Relaxed structures: P42/nmc HfO2(001) on Pnna GeAsSe(001)

4 cells of HfO2(001) on 1 of GeAsSe(001), with [110] along [100]; the film is strained by +1.1% and +1.0% in the plane and −0.3% along its normal. The learned potential PET-MAD placed the film on the substrate, for up to three pairs of terminations. DFT then relaxed up to 6 Å on each side of the interface, with the rest of the substrate held and the rest of the film rigid, and the same atoms of each slab alone.

The strained slab of P42/nmc HfO2(001) alone (28 Hf and 56 O atoms), relaxed in r2SCAN+rVV10:
84
Lattice="5.0911 0 0 0 10.1889 0 0 0 30.72" pbc="T T F"
O 0.009 1.318 6.625
O 2.551 3.868 6.628
O 0.01 6.413 6.627
O 2.554 8.961 6.626
Hf 3.861 0.077 7.525
Hf 1.313 2.625 7.528
Hf 3.861 5.172 7.527
Hf 1.315 7.72 7.527
O 2.434 1.196 8.408
O 4.973 3.74 8.415
O 2.433 6.291 8.41
O 4.976 8.836 8.413
O 4.799 1.012 9.299
O 2.247 3.558 9.3
O 4.797 6.105 9.3
O 2.251 8.655 9.3
Hf 3.331 2.095 10.231
Hf 0.783 4.641 10.24
Hf 3.33 7.189 10.233
Hf 0.784 9.736 10.238
O 2.091 0.829 11.201
O 4.627 3.373 11.204
O 2.088 5.923 11.201
O 4.633 8.466 11.203
O 4.625 0.814 11.825
O 2.067 3.371 11.826
O 4.623 5.91 11.826
O 2.074 8.462 11.826
Hf 0.778 2.116 12.819
Hf 3.323 4.664 12.819
Hf 0.778 7.211 12.819
Hf 3.323 9.758 12.819
O 2.053 0.846 13.845
O 4.599 3.393 13.845
O 2.053 5.94 13.845
O 4.599 8.487 13.845
O 4.6 0.846 14.362
O 2.055 3.393 14.362
O 4.6 5.94 14.362
O 2.055 8.487 14.362
Hf 3.324 2.116 15.389
Hf 0.778 4.664 15.389
Hf 3.324 7.211 15.389
Hf 0.778 9.758 15.389
O 2.055 0.841 16.415
O 4.6 3.388 16.415
O 2.055 5.935 16.415
O 4.6 8.482 16.415
O 4.599 0.841 16.933
O 2.053 3.389 16.933
O 4.599 5.936 16.933
O 2.053 8.483 16.933
Hf 0.778 2.116 17.958
Hf 3.323 4.664 17.958
Hf 0.778 7.211 17.958
Hf 3.323 9.758 17.958
O 2.064 0.856 18.957
O 4.609 3.403 18.957
O 2.064 5.95 18.957
O 4.609 8.497 18.957
O 4.607 0.85 19.575
O 2.061 3.398 19.575
O 4.607 5.945 19.575
O 2.061 8.492 19.575
Hf 3.314 2.107 20.559
Hf 0.769 4.655 20.559
Hf 3.314 7.202 20.559
Hf 0.769 9.749 20.559
O 2.061 0.82 21.515
O 4.607 3.367 21.515
O 2.061 5.914 21.515
O 4.607 8.461 21.515
O 4.61 0.815 22.272
O 2.064 3.362 22.272
O 4.61 5.909 22.272
O 2.064 8.456 22.272
Hf 0.785 2.093 23.185
Hf 3.331 4.64 23.185
Hf 0.785 7.187 23.185
Hf 3.331 9.734 23.185
O 2.06 0.819 24.111
O 4.606 3.366 24.111
O 2.06 5.913 24.111
O 4.606 8.46 24.111
